Relaxed crystal structures

Sc2Co2In (P4/mbm), relaxed in r2SCAN:
{"group": "P4/mbm", "cell": {"a": 7.181, "c": 3.369}, "sites": [["Sc", "4h", 0.1804, 0.6804, 0.5], ["Co", "4g", 0.3886, 0.8886, 0], ["In", "2a", 0, 0, 0]]}

Sc2AlGe2 (P4/mbm), relaxed in r2SCAN:
{"group": "P4/mbm", "cell": {"a": 6.71, "c": 4.034}, "sites": [["Sc", "4h", 0.1748, 0.6748, 0.5], ["Ge", "4g", 0.3687, 0.8687, 0], ["Al", "2a", 0, 0, 0]]}

LiSc2Ge2 (P4/mbm), relaxed in r2SCAN:
{"group": "P4/mbm", "cell": {"a": 6.845, "c": 3.989}, "sites": [["Sc", "4h", 0.1751, 0.6751, 0.5], ["Ge", "4g", 0.3715, 0.8715, 0], ["Li", "2a", 0, 0, 0]]}

Sc2CoBe2 (Immm), relaxed in r2SCAN:
{"group": "Immm", "cell": {"a": 4.053, "b": 4.247, "c": 8.204}, "sites": [["Sc", "4i", 0, 0, 0.3127], ["Co", "2b", 0, 0.5, 0.5], ["Be", "4g", 0, 0.2414, 0]]}

Sc2MgGe2 (P4/mbm), relaxed in r2SCAN:
{"group": "P4/mbm", "cell": {"a": 6.968, "c": 3.974}, "sites": [["Sc", "4h", 0.1765, 0.6765, 0.5], ["Ge", "4g", 0.3745, 0.8745, 0], ["Mg", "2a", 0, 0, 0]]}
